Relaxed surfaces of V11S20 (C2/m)

Miller indices refer to the conventional cell with roughly a = 51.2 Å, b = 3.4 Å, c = 8.5 Å, beta = 105.3°. A slab's termination, or an adsorbate's site, needn't be the most stable one. Unless it was free, the lattice is the bulk crystal's, which may come from another functional.

A (20-1) slab (40 S and 22 V atoms, net moment 30 μB), relaxed in r2SCAN:
62
Lattice="3.3504 0 0 1.6752 24.7817 0 0 0 32.9573" pbc="T T F"
S 1.675 9.859 7.349
S 3.35 7.048 8.112
V 3.35 10.841 8.621
S 1.675 4.317 8.987
V 1.675 8.209 9.219
S 1.675 12.45 9.325
S 3.35 1.642 9.955
V 3.35 5.601 10.036
S 3.35 9.627 10.419
V 1.675 2.984 10.953
S 3.35 23.8 10.989
S 1.675 6.968 11.113
V 3.35 12.136 11.202
S 3.35 14.333 11.748
V 3.35 0.399 11.961
S 3.35 4.368 11.977
S 1.675 21.207 12.041
S 1.675 11.409 12.676
S 1.675 1.789 12.944
V 3.35 22.615 13.006
S 3.35 18.621 13.08
V 1.675 13.623 13.259
V 1.675 20.047 14.043
S 1.675 23.993 13.977
S 1.675 16.011 14.072
S 3.35 21.397 15.027
S 3.35 13.289 15.095
V 3.35 17.493 15.073
S 1.675 10.289 15.848
V 1.675 14.928 16.058
S 1.675 18.773 16.067
S 3.35 7.641 16.89
V 3.35 11.486 16.899
S 3.35 16.125 17.11
S 1.675 5.018 17.931
V 1.675 8.922 17.885
S 1.675 13.126 17.863
V 3.35 6.368 18.914
S 3.35 10.403 18.886
S 3.35 2.422 18.98
V 3.35 12.792 19.698
S 1.675 7.793 19.877
V 1.675 3.8 19.951
S 3.35 24.625 20.013
S 3.35 15.006 20.282
S 3.35 5.208 20.916
V 3.35 1.234 20.996
S 1.675 22.047 20.981
S 1.675 12.081 21.209
V 1.675 14.278 21.756
S 3.35 19.447 21.844
S 1.675 2.615 21.968
V 3.35 23.43 22.004
S 1.675 16.788 22.538
V 1.675 20.814 22.921
S 1.675 24.772 23.002
S 3.35 13.965 23.633
V 3.35 18.205 23.738
S 3.35 22.097 23.971
V 1.675 15.573 24.336
S 1.675 19.367 24.845
S 3.35 16.556 25.609

A (100) slab (20 S and 11 V atoms, net moment 15 μB), relaxed in r2SCAN with the first 21 atoms held:
31
Lattice="3.3504 0 0 0 8.5382 0 0 0 39.2219" pbc="T T F"
S 1.675 6.702 12.574
S 0 1.146 12.662
V 1.675 0.049 13.922
S 0 7.498 15.256
S 1.675 1.951 15.37
V 0 0.845 16.558
S 1.675 8.263 17.957
S 0 2.761 18.095
V 1.675 1.611 19.199
S 0 5.84 19.46
V 1.675 7.266 20.306
S 0 0.531 20.763
S 1.675 3.268 21.143
V 0 5.071 21.6
S 1.675 6.497 22.447
V 0 2.188 22.708
S 1.675 1.038 23.811
S 0 4.074 23.949
V 1.675 2.954 25.349
S 0 1.848 26.536
S 1.675 4.839 26.65
S 0 7.358 7.174
V 1.675 7.138 8.695
S 0 5.902 9.845
S 1.675 0.386 9.925
V 0 7.807 11.361
V 0 3.729 27.873
S 1.675 2.596 29.288
S 0 5.618 29.388
V 1.675 4.373 30.535
S 0 4.143 32.053

A (710) slab (80 S and 44 V atoms, net moment 60 μB), relaxed in r2SCAN:
124
Lattice="8.5382 0 0 -1.5798 27.3704 0 0 0 27.7227" pbc="T T F"
S 1.519 9.884 6.625
S 0.937 5.021 7.433
S 0.07 1.895 7.865
V 3.212 9.734 8.101
S 6.251 26.2 8.25
S 4.794 11.285 8.425
V 2.434 6.085 8.535
V 0.404 10.375 8.458
S 5.314 23.136 8.512
S 4.11 7.715 8.578
S -0.489 12.266 8.629
S 4.707 19.999 8.787
V 1.457 3.257 8.995
S 3.758 16.952 9.033
S 7.426 8.958 9.251
V 0.56 0.32 9.397
S 3.516 4.373 9.414
S 2.921 13.874 9.413
V 6.677 24.481 9.678
S 2.573 1.399 9.787
S 2.061 10.329 9.999
V 5.946 21.522 9.953
S 0.12 25.733 10.033
V 6.583 11.006 10.093
V 5.15 18.284 10.207
S -0.609 22.646 10.322
S 1.343 6.908 10.351
V 4.432 15.338 10.408
V 3.755 12.166 10.496
S 7.113 19.544 10.55
S 6.416 16.448 10.809
S 0.446 3.853 10.88
V 3.315 8.059 10.913
S 5.683 13.286 10.999
V 0.288 9.077 11.222
S 8.121 0.747 11.301
V 2.459 5.035 11.53
S 4.893 9.866 11.552
S 5.669 24.976 11.575
S 4.95 21.852 11.858
V 1.576 2.066 12.011
S 4.375 6.366 12.022
S -0.541 11.05 12.03
S 4.141 18.717 12.11
V -0.874 26.134 12.238
S 3.424 15.587 12.333
S 3.52 3.207 12.509
S 7.448 7.624 12.487
S 2.643 12.322 12.532
V 6.92 23.163 12.545
S 2.642 0.064 12.691
V 6.138 19.877 12.761
S 2.094 8.818 12.978
V 5.398 16.871 13.048
S 0.354 24.306 12.976
V 4.53 13.597 13.137
S -0.47 21.184 13.194
V 6.664 9.581 13.299
S 1.281 5.568 13.532
S 7.362 18.041 13.502
V 3.752 10.609 13.684
S 6.487 14.878 13.758
S 0.472 2.445 13.965
V 3.207 6.714 14.039
S 5.677 11.754 14.191
S 6.555 26.653 14.221
V 0.295 7.742 14.424
S 5.848 23.509 14.529
V 2.429 3.726 14.585
V 1.56 0.451 14.675
S 4.864 8.505 14.744
S 5.024 20.387 14.747
S 4.317 17.258 15.032
V -0.759 24.816 14.962
S 4.316 5 15.19
S -0.489 9.699 15.235
S 3.438 14.116 15.214
V 6.997 21.53 15.178
S 3.535 1.736 15.39
V 6.253 18.559 15.484
S 1.237 25.977 15.612
S 7.5 6.273 15.693
S 2.584 10.957 15.701
V 5.382 15.257 15.711
S 0.429 22.841 15.864
S -0.29 19.717 16.148
S 2.066 7.457 16.171
V 4.5 12.288 16.192
S 7.376 16.576 16.422
V 6.67 8.246 16.501
S 1.275 4.037 16.724
V 3.644 9.263 16.809
S 6.512 13.47 16.843
S 0.542 0.874 16.913
V 3.203 5.157 17.227
S 6.804 25.149 17.173
V 2.526 1.985 17.315
S 5.615 10.415 17.372
S 5.988 22.047 17.401
V 0.229 26.409 17.516
V 0.375 6.317 17.63
S 4.897 6.994 17.723
S 5.259 18.96 17.69
V -0.568 23.171 17.77
S 4.385 15.924 17.935
V 7.24 20.212 18.044
S 4.037 3.449 18.31
S 3.443 12.95 18.309
V 6.398 17.003 18.326
S -0.468 8.365 18.471
S 3.2 0.371 18.69
V 5.501 14.066 18.727
S 0.671 24.694 18.936
S 7.447 5.057 19.094
S 2.849 9.608 19.145
V 4.524 11.238 19.188
S 0.065 21.558 19.211
S 2.164 6.038 19.298
V 6.554 6.947 19.265
S -0.873 18.493 19.473
V 3.746 7.589 19.622
S 6.889 15.428 19.858
S 6.021 12.302 20.29
S 5.439 7.439 21.098

A (40-1) slab (40 S and 22 V atoms, net moment 30 μB), relaxed in r2SCAN with the first 28 atoms held:
62
Lattice="3.3504 0 0 1.6752 26.721 0 0 0 30.5805" pbc="T T F"
S 1.675 12.438 11.617
S 1.675 3.727 11.847
V 3.35 14.019 12.155
V 1.675 22.458 12.503
S 1.675 25.009 12.535
S 1.675 20.185 12.601
S 1.675 15.667 12.658
V 1.675 0.007 13.043
S 3.35 10.251 13.396
S 3.35 1.525 13.616
V 1.675 11.853 13.905
S 3.35 22.717 14.344
S 3.35 13.486 14.411
V 1.675 24.574 14.752
S 1.675 8.082 15.182
S 3.35 26.031 15.398
V 3.35 9.699 15.683
S 1.675 20.088 15.967
S 1.675 11.317 16.183
V 3.35 21.545 16.614
S 3.35 5.912 16.955
S 1.675 23.402 17.021
V 1.675 7.545 17.46
S 3.35 17.873 17.749
S 3.35 9.147 17.97
V 1.675 19.391 18.323
S 1.675 3.732 18.707
S 3.35 25.934 18.765
S 1.675 4.9 7.277
S 1.675 7.919 7.646
V 3.35 6.423 8
S 1.675 17.017 8.098
V 3.35 18.386 8.945
S 3.35 2.654 9.017
S 1.675 20.144 9.094
V 1.675 4.176 9.615
S 3.35 14.642 9.824
S 3.35 5.943 10.108
V 1.675 16.125 10.428
S 1.675 0.479 10.794
S 3.35 22.696 10.848
S 3.35 17.852 11.048
V 3.35 20.435 10.973
V 3.35 2.095 11.318
S 3.35 21.105 18.837
V 3.35 23.646 18.876
V 3.35 5.398 19.209
S 1.675 15.614 19.465
S 1.675 6.969 19.753
V 3.35 17.355 20.002
S 3.35 1.549 20.315
V 1.675 25.684 20.39
S 1.675 23.424 20.531
S 1.675 18.892 20.599
V 1.675 3.279 20.932
S 3.35 4.76 21.541
V 1.675 15.099 21.57
S 3.35 13.599 21.904
S 3.35 16.618 22.314
S 3.35 25.98 22.27
V 3.35 1.016 22.417
S 1.675 2.383 23.264

A (11 1 1) slab (100 S and 55 V atoms, net moment 75 μB), relaxed in r2SCAN:
155
Lattice="9.172 0 0 -0.2534 31.6155 0 0 0 27.2123" pbc="T T F"
S 4.55 5.635 6.55
S 4.692 2.208 6.989
S 7.987 10.247 7.08
S 2.263 8.921 7.388
S 4.382 30.584 7.428
V 3.259 6.924 7.678
S 4.491 27.364 7.805
V 3.474 3.897 7.858
S 1.66 5.465 7.964
S 1.819 2.31 8.236
S 4.369 24.154 8.15
V 3.544 0.744 8.282
S 4.254 20.918 8.39
S 1.598 30.741 8.566
V 0.24 9.294 8.716
S 4.361 17.688 8.657
V 3.236 29.017 8.656
V 6.764 10.77 8.79
S 1.477 27.535 8.906
V 3.172 25.967 8.996
S 4.607 14.353 9.131
S 4.515 11.04 9.202
S 1.493 24.29 9.212
V 3.182 22.676 9.293
V 3.089 19.318 9.534
S 1.447 21.075 9.471
S 4.279 7.275 9.581
S 7.531 12.704 9.583
S 1.257 14.576 9.649
V 3.068 16.073 9.627
S 1.362 17.83 9.61
V 2.905 12.978 9.689
V 2.887 9.193 9.839
S 4.201 4.106 9.958
S 1.267 11.064 10.003
V 2.477 5.672 10.23
S 7.477 9.244 10.177
S 1.083 7.682 10.337
S 4.114 0.924 10.384
V 2.39 2.659 10.65
S 0.713 4.289 10.708
S 3.84 29.297 10.743
V 5.566 12.724 10.891
S 0.738 1.054 11.003
V 2.073 30.944 10.98
S 3.748 26.076 11.083
V 8.222 11.232 11.271
V 2.007 27.801 11.311
S 0.356 29.441 11.323
S 3.704 22.79 11.412
V 1.938 24.47 11.636
S 0.331 26.191 11.642
S 3.544 19.497 11.651
S 3.445 16.243 11.852
V 1.827 21.275 11.868
S 0.222 22.951 11.944
S 3.298 12.868 11.988
V 1.581 14.817 12.033
V 1.68 17.89 11.981
S 6.268 14.635 12.117
S 3.362 9.336 12.168
S 0.148 19.698 12.211
S -0.087 16.423 12.333
S 3.145 6.09 12.453
S 6.22 11.215 12.508
V 1.813 10.941 12.605
V 1.522 7.761 12.734
S 0.103 12.939 12.694
S 3.035 2.87 12.82
S -0.029 9.61 12.903
V 1.39 4.63 12.96
S 8.904 6.319 13.091
S 2.719 31.22 13.157
V 1.291 1.306 13.303
S 8.808 3.025 13.404
S 2.647 27.978 13.498
V 4.408 14.619 13.556
V 0.97 29.673 13.606
V 6.958 13.111 13.657
S 8.466 31.368 13.714
S 2.559 24.705 13.809
V 0.903 26.423 13.91
S 2.462 21.41 14.122
S 8.393 28.125 14.055
S 2.223 18.12 14.31
V 0.804 23.1 14.253
S 8.331 24.86 14.392
S 2.091 14.79 14.518
V 0.672 19.969 14.478
V 0.381 16.788 14.608
S 5.146 16.515 14.704
S 8.221 21.64 14.759
S 2.281 11.306 14.879
S 2.046 8.032 15.002
S 8.004 18.394 15.044
S 5.098 13.095 15.095
V 0.514 9.84 15.231
V 0.614 12.913 15.179
S 8.068 14.862 15.224
S 1.972 4.778 15.269
V 0.368 6.455 15.344
S 7.921 11.487 15.36
S 1.863 1.539 15.57
V 0.256 3.259 15.576
S 7.823 8.233 15.561
S 7.662 4.94 15.8
V 3.144 16.498 15.941
S 1.585 29.905 15.89
V -0.066 31.545 15.901
S 7.618 1.654 16.129
S 1.457 26.675 16.209
V -0.132 28.401 16.233
V 5.8 15.006 16.322
S 1.481 23.441 16.505
S 7.273 30.049 16.469
V -0.196 25.07 16.562
S 7.252 26.806 16.828
S 1.111 20.048 16.876
S 3.89 18.485 17.036
V 8.889 22.058 16.982
S 0.928 16.666 17.21
S 7.165 23.623 17.255
V 8.479 18.537 17.374
V 8.461 14.752 17.524
S 0.832 9.9 17.602
V 8.298 11.657 17.586
S 0.937 13.154 17.563
S 3.835 15.026 17.629
S 7.088 20.455 17.631
S 0.747 6.654 17.741
V 8.277 8.412 17.678
V 8.184 5.053 17.919
S 0.701 3.44 18
S 6.851 16.69 18.01
S 6.759 13.377 18.081
V 8.194 1.763 18.216
S 0.717 0.194 18.306
V 4.602 16.96 18.422
V 1.954 18.436 18.496
S 7.005 10.042 18.556
S 0.343 28.604 18.646
V 7.877 30.328 18.556
S 7.112 6.811 18.822
V 7.822 26.985 18.931
S 0.375 25.42 18.976
S 6.998 3.576 19.062
S 0.535 22.265 19.248
S 6.875 0.366 19.407
V 7.892 23.832 19.354
V 8.107 20.806 19.535
S -0.069 18.809 19.825
S 6.731 28.762 19.784
S 3.379 17.483 20.133
S 6.674 25.521 20.223
S 6.816 22.095 20.663

A (91-1) slab (80 S and 44 V atoms, net moment 60 μB), relaxed in r2SCAN:
124
Lattice="9.172 0 0 2.8127 27.2713 0 0 0 25.5969" pbc="T T F"
S 9.353 5.08 7.123
S 1.177 8.4 7.191
S 4.053 14.469 7.187
S 5.226 17.564 7.198
S 9.293 26.456 7.245
S 7.988 2.047 7.264
S 6.686 20.445 7.27
S 8.017 23.476 7.278
S 2.484 11.294 7.368
V 9.482 10.517 8.126
S 8.511 12.568 8.104
V 1.378 6.449 8.529
S 7.427 9.453 8.477
V 9.04 3.45 8.641
V 2.778 9.268 8.613
V 3.756 12.85 8.68
V 5.177 15.902 8.654
V 7.722 21.804 8.689
V 7.636 0.335 8.8
V 6.416 18.702 8.786
V 9.177 24.828 8.794
V 6.912 11.555 9.261
S 1.811 4.276 9.608
S 3.354 7.227 9.556
S 5.759 13.703 9.607
S 0.42 1.365 9.689
S 4.546 10.71 9.696
S 7.089 16.697 9.695
S 8.364 19.728 9.667
S 9.695 22.667 9.674
S 11.108 25.627 9.78
S 9.077 7.015 10.121
S 7.598 4.107 10.174
S 1.299 10.127 10.213
S 2.281 13.467 10.201
S 3.672 16.442 10.174
S 6.288 22.429 10.233
S 6.235 1.099 10.263
S 5.006 19.408 10.262
S 7.684 25.385 10.264
V 8.226 9.217 10.7
V 1.81 7.891 11.244
V 9.509 4.914 11.38
S 6.275 8.067 11.362
S 7.6 11.361 11.405
V 4.216 14.434 11.355
V 8.145 2.128 11.5
V 2.826 11.582 11.532
V 5.505 17.325 11.504
V 6.897 20.452 11.494
V 8.178 23.279 11.481
V 9.53 26.322 11.559
V 5.635 10.17 11.973
S 8.621 0.033 12.546
S 2.198 5.962 12.48
S 6.06 15.308 12.539
S 7.408 18.338 12.495
S 8.783 21.299 12.541
S 10.077 24.262 12.536
S 0.811 2.984 12.591
S 3.32 9.357 12.617
S 4.682 12.415 12.589
S 7.908 5.656 13.008
S 9.27 8.714 12.98
S 2.607 15.086 13.006
S 6.53 2.763 13.057
S 10.392 12.109 13.117
S 3.969 18.038 13.051
S 5.325 21.08 13.061
S 6.62 24.043 13.056
S 7.995 27.004 13.102
V 6.955 7.901 13.624
V 5.873 19.02 14.037
V 7.085 0.746 14.093
V 9.764 6.488 14.065
V 4.445 15.943 14.096
V 7.225 22.063 14.116
V 8.506 24.89 14.103
V 8.374 3.636 14.242
S 4.99 6.71 14.192
S 6.315 10.003 14.235
V 3.081 13.157 14.217
V 1.608 10.18 14.353
V 4.364 8.854 14.897
S 6.355 16.971 15.334
S 7.719 19.957 15.333
S 10.397 25.934 15.335
S 8.918 1.629 15.423
S 1.137 4.604 15.396
S 2.119 7.944 15.384
S 4.992 13.963 15.423
S 9.115 22.913 15.364
S 3.513 11.056 15.476
S 4.294 19.715 15.817
S 5.501 1.373 15.902
S 8.044 7.36 15.901
S 2.998 16.706 15.908
S 5.708 22.675 15.923
S 7.038 25.614 15.93
S 6.831 4.367 15.99
S 9.236 10.843 16.041
S 1.607 13.795 15.988
V 5.678 6.516 16.336
V 4.954 17.736 16.797
V 6.225 20.514 16.803
V 8.987 26.64 16.811
V 7.413 2.169 16.943
V 8.834 5.221 16.917
V 7.681 23.538 16.907
V 9.812 8.803 16.984
V 3.55 14.62 16.956
S 5.163 8.618 17.12
V 2.04 11.622 17.068
S 4.079 5.503 17.493
V 3.108 7.553 17.471
S 0.934 6.777 18.229
S 4.602 16.024 18.333
S 7.386 21.866 18.319
S 8.717 24.897 18.327
S 7.364 0.506 18.399
S 8.537 3.602 18.41
S 2.241 9.67 18.406
S 6.11 18.886 18.352
S 3.237 12.99 18.474

A (100) slab (20 S and 11 V atoms, net moment 15 μB), relaxed in r2SCAN with the first 21 atoms held:
31
Lattice="3.3504 0 0 0 8.5382 0 0 0 39.2029" pbc="T T F"
S 1.675 4.303 12.574
S 0 7.286 12.643
V 1.675 6.208 13.933
S 0 5.122 15.253
S 1.675 8.105 15.341
V 0 7.008 16.601
S 1.675 5.918 17.935
S 0 0.371 18.049
V 1.675 7.803 19.237
S 0 6.683 20.636
S 1.675 1.181 20.774
V 0 0.031 21.878
S 1.675 4.26 22.138
V 0 5.686 22.985
S 1.675 7.489 23.442
S 0 1.688 23.822
V 1.675 3.491 24.279
S 0 4.917 25.126
V 1.675 0.608 25.386
S 0 7.996 26.49
S 1.675 2.494 26.628
S 0 4.936 7.174
V 1.675 4.719 8.695
S 0 3.488 9.849
S 1.675 6.509 9.917
V 0 5.399 11.365
V 0 1.35 27.897
S 1.675 0.213 29.247
S 0 3.239 29.389
V 1.675 1.985 30.527
S 0 1.729 32.041

A (60-1) slab (40 S and 22 V atoms, net moment 30 μB), relaxed in r2SCAN with the first 20 atoms held:
62
Lattice="3.3504 0 0 1.6752 30.9789 0 0 0 26.126" pbc="T T F"
S 3.35 4.083 10.816
V 3.35 8.876 11.776
S 1.675 27.321 11.841
S 1.675 6.977 11.856
S 3.35 17.231 11.851
V 1.675 18.939 11.923
S 1.675 10.45 12.03
S 3.35 20.617 12.007
V 3.35 28.987 11.958
S 1.675 30.708 12.024
S 3.35 4.849 14.096
S 1.675 15.569 14.102
S 3.35 25.66 14.119
V 3.35 17.29 14.168
V 1.675 27.339 14.203
V 1.675 6.422 14.35
S 3.35 8.322 14.27
S 1.675 18.957 14.285
S 3.35 29.047 14.275
S 1.675 11.215 15.31
S 3.35 23.567 6.847
S 1.675 13.573 6.922
S 1.675 10.539 7.263
S 3.35 20.556 7.284
S 1.675 30.846 7.271
S 3.35 3.144 7.435
V 3.35 12.195 7.607
V 1.675 22.216 7.582
V 1.675 1.409 7.739
S 1.675 6.06 8.472
V 1.675 3.907 9.178
S 3.35 8.735 9.486
S 3.35 28.994 9.548
S 1.675 18.847 9.557
V 1.675 10.434 9.671
V 3.35 20.474 9.721
S 1.675 22.305 9.745
V 1.675 30.584 9.749
S 3.35 12.202 9.79
S 1.675 1.431 9.909
V 3.35 6.26 10.128
V 1.675 9.038 15.998
S 3.35 13.867 16.217
S 1.675 3.096 16.335
V 1.675 15.694 16.377
S 1.675 23.973 16.381
V 3.35 25.803 16.405
V 3.35 4.865 16.455
S 1.675 6.563 16.64
S 3.35 17.284 16.578
S 1.675 27.431 16.569
V 3.35 11.391 16.948
S 3.35 9.238 17.654
V 3.35 13.89 18.387
V 1.675 3.103 18.519
V 1.675 24.062 18.544
S 1.675 12.154 18.691
S 3.35 25.722 18.842
S 3.35 4.759 18.863
S 1.675 15.431 18.855
S 3.35 1.726 19.204
S 3.35 22.711 19.279

A (910) slab (80 S and 44 V atoms, net moment 60 μB), relaxed in r2SCAN:
124
Lattice="8.5382 0 0 -1.5798 28.9644 0 0 0 26.1275" pbc="T T F"
S 7.303 1.932 7.087
S -0.775 24.892 7.652
S -0.212 28.28 7.716
S 2.965 5.884 7.805
S 7.023 21.676 7.815
S 2.288 2.387 7.879
S 3.578 9.145 7.855
S 4.528 12.23 7.868
S 5.268 15.451 7.898
S 6.007 18.61 7.88
V 0.246 1.316 8.617
V 3.058 0.347 8.839
V 6.601 3.242 8.751
V 0.61 26.317 8.804
V 3.508 4.093 9.038
V 4.292 7.394 8.97
V -0.301 23.155 8.983
V 5.059 10.361 9.133
V 5.746 13.651 9.079
V 6.655 16.865 9.148
V 7.424 19.82 9.142
S 5.558 5.274 9.349
S 2.667 27.394 9.286
S 1.699 24.222 9.418
S 6.295 8.456 9.476
S 6.995 11.662 9.497
S -0.768 14.784 9.506
S 0.849 21.115 9.531
S 4.828 2.005 9.555
S 0.122 17.932 9.585
S 5.896 28.806 10.023
S 8.243 3.032 10.192
S -0.366 26.525 10.816
S 2.094 0.795 10.857
S 2.595 4.282 11.025
S 3.312 7.509 10.956
S -1.251 23.394 10.956
S 4.122 10.64 11.06
S 4.83 13.846 11.064
S 5.671 17.008 11.076
S 6.475 20.183 11.058
V 6.64 1.616 11.283
V 1.631 27.624 11.437
V 4.596 5.644 11.623
V 0.786 24.503 11.633
V 5.322 8.588 11.757
V 6.127 11.917 11.774
V 6.868 14.948 11.767
V -0.864 18.173 11.85
V -0.039 21.439 11.769
V 3.734 2.356 11.857
V -1.339 28.532 11.949
S 2.742 25.743 12.242
S 6.551 6.669 12.294
S 7.264 9.874 12.251
S -0.445 13.036 12.287
S 0.293 16.184 12.302
S 1.078 19.407 12.327
S 5.643 3.572 12.378
S 1.875 22.553 12.384
S 4.892 0.239 12.458
S 5.84 26.906 12.993
S 8.077 1.376 13.134
S 3.503 5.73 13.743
S -0.265 24.71 13.749
S 0.487 28.044 13.67
S 4.301 8.875 13.801
S 5.085 12.098 13.826
S 5.824 15.246 13.841
S -1.173 21.614 13.833
S 2.636 2.539 13.885
S 6.652 18.408 13.876
V 5.138 28.715 14.178
V 6.243 10.109 14.278
V 1.645 25.926 14.27
V 5.417 6.843 14.358
V 7.049 13.335 14.361
V -0.748 16.365 14.353
V 0.056 19.694 14.371
V 4.592 3.779 14.495
V 0.783 22.638 14.505
V 3.748 0.658 14.69
V -1.262 26.666 14.845
S 7.442 8.099 15.07
S -0.293 11.275 15.051
S 0.549 14.436 15.063
S 1.256 17.643 15.068
S 2.784 24 15.102
S 6.63 4.889 15.171
S 2.066 20.773 15.171
S 5.745 1.757 15.311
S 3.284 27.487 15.271
S 5.674 25.25 15.935
S 6.441 28.441 16.105
S 5.257 10.351 16.542
S 4.529 7.167 16.596
S 6.146 13.498 16.621
S 6.921 16.62 16.631
S 0.551 26.277 16.573
S 3.679 4.06 16.709
S -0.917 19.826 16.652
S 2.711 0.888 16.842
S -0.179 23.008 16.779
V 6.493 8.462 16.986
V 7.261 11.417 16.979
V -0.368 14.631 17.049
V 0.32 17.921 16.995
V 5.68 5.127 17.144
V 1.87 24.189 17.09
V 1.086 20.888 17.157
V 4.768 1.965 17.323
V 2.321 27.935 17.289
V -1.222 25.04 17.376
V 5.133 26.967 17.511
S 7.91 9.672 18.247
S 0.11 12.831 18.229
S 3.091 25.895 18.248
S 6.894 6.606 18.312
S 0.85 16.052 18.259
S 1.8 19.137 18.272
S 2.414 22.398 18.322
S 5.59 0.002 18.412
S 6.154 3.39 18.476
S 6.614 26.35 19.041

A (911) slab (100 S and 55 V atoms, net moment 67.4 μB), relaxed in r2SCAN with the first 61 atoms held:
155
Lattice="9.172 0 0 0.9704 29.7727 0 0 0 27.9585" pbc="T T F"
V 8.235 11.533 11.572
S 3.289 13.152 12.484
S 3.428 16.515 12.461
S 3.527 19.782 12.485
S 3.657 23.041 12.529
V 1.671 15.1 12.58
V 1.773 18.318 12.638
S 3.807 26.301 12.581
S 3.97 29.568 12.634
S 3.15 3.071 12.676
S 3.287 6.352 12.708
S 3.429 9.649 12.732
S 6.295 14.892 12.737
V 1.901 21.538 12.707
V 2.034 24.784 12.759
V 2.194 28.036 12.822
V 1.384 1.516 12.884
V 1.516 4.762 12.937
S 6.295 11.408 12.906
S 9.161 16.651 12.912
S 9.303 19.948 12.936
V 1.645 7.982 13.006
S 9.44 23.229 12.968
S 9.59 26.504 13.01
S 8.783 -0.001 13.063
S 8.933 3.259 13.115
V 1.747 11.2 13.064
S 9.063 6.517 13.159
S 9.162 9.785 13.182
S 9.301 13.148 13.16
V 4.355 14.766 14.072
V 7.011 13.27 14.163
S 2.065 14.888 15.075
S 2.204 18.251 15.052
S 2.304 21.519 15.076
S 2.433 24.777 15.119
S 1.776 1.532 15.225
V 9.62 16.836 15.171
V 9.721 20.054 15.228
S 2.584 28.037 15.172
S 1.926 4.807 15.267
S 2.063 8.089 15.298
S 2.205 11.385 15.322
S 5.071 16.628 15.328
V 9.85 23.274 15.298
V 0 0 15.413
V 9.982 26.521 15.35
V 0.16 3.252 15.475
V 0.293 6.499 15.528
S 5.072 13.145 15.497
S 7.937 18.388 15.503
S 8.079 21.684 15.527
V 0.422 9.719 15.597
S 8.216 24.965 15.559
S 8.367 28.241 15.601
S 7.559 1.736 15.654
S 7.709 4.996 15.706
S 7.839 8.254 15.75
V 0.523 12.936 15.654
S 7.939 11.521 15.773
S 8.077 14.884 15.751
S 5.66 16.382 6.831
S 5.604 19.718 6.89
S 5.875 22.975 6.968
S 5.925 26.225 7.012
S 6.084 29.499 7.042
S 5.365 2.97 7.102
S 5.616 6.275 7.184
S 5.807 12.889 7.155
S 5.599 9.719 7.294
S 8.847 11.086 7.38
S 2.567 13.165 7.618
V 4.365 14.723 7.686
S 2.688 16.496 7.719
V 4.431 18.028 7.798
S 2.772 19.797 7.81
V 4.164 11.487 7.859
V 4.461 21.482 7.864
S 2.785 23.095 7.854
V 4.571 24.562 7.926
S 3.015 26.39 7.91
V 3.991 1.462 8.034
S 2.388 3.117 7.986
V 4.176 4.691 8.036
S 2.514 6.314 7.982
S 2.625 9.597 7.962
V 4.82 27.895 7.964
S 3.201 29.636 7.955
V 4.285 7.794 8.097
V 7.056 11.181 8.571
V 0.471 9.793 9.089
S 4.737 14.776 9.906
S 4.778 18.055 9.934
S 4.565 11.426 10.045
S 7.512 13.055 10.044
V 2.888 13.293 9.969
S 4.908 21.357 10.004
S 5.01 24.606 10.045
V 2.945 16.373 10.081
S 5.222 27.867 10.115
S 4.384 1.369 10.163
S 4.599 4.601 10.204
S 4.683 7.892 10.231
S 7.578 9.659 10.195
V 3.012 19.872 10.21
S 1.192 14.874 10.295
S 1.406 18.176 10.341
V 3.146 23.029 10.276
V 3.291 26.405 10.339
V 2.656 3.118 10.431
V 2.857 6.157 10.361
V 3.014 9.598 10.429
S 1.388 21.511 10.376
S 1.588 24.801 10.432
V 3.47 29.543 10.382
S 0.955 1.538 10.526
S 1.328 11.44 10.532
S 1.695 28.075 10.47
S 1.045 4.779 10.551
S 1.282 8.018 10.563
V 5.654 13.046 11.485
V 3.153 16.616 16.663
V 5.758 15.003 16.826
V 8.386 18.467 17.662
S 4.146 18.553 17.66
S 0.972 20.027 17.746
V 8.449 21.806 17.73
S 1.103 23.226 17.725
V 8.67 24.87 17.701
S 1.212 26.485 17.746
V 7.991 1.759 17.817
S 0.849 16.655 17.763
V 8.735 28.19 17.775
S 1.354 29.717 17.806
S 0.62 3.211 17.854
V 8.14 4.848 17.865
S 0.663 6.503 17.905
V 8.168 8.25 17.943
S 0.748 9.77 17.95
V 8.262 11.57 18.012
S 0.907 13.062 18.033
V 8.428 14.651 18.024
S 3.815 14.933 18.142
S 6.713 13.288 18.525
S 6.924 16.597 18.503
S 7.156 23.372 18.574
S 6.658 0.094 18.73
S 7.206 20.086 18.677
S 7.499 26.587 18.719
S 6.709 3.348 18.765
V 2.225 18.29 18.784
S 6.987 6.591 18.872
S 6.961 9.907 18.884
V 4.622 16.84 19.035
S 3.101 17.257 20.587
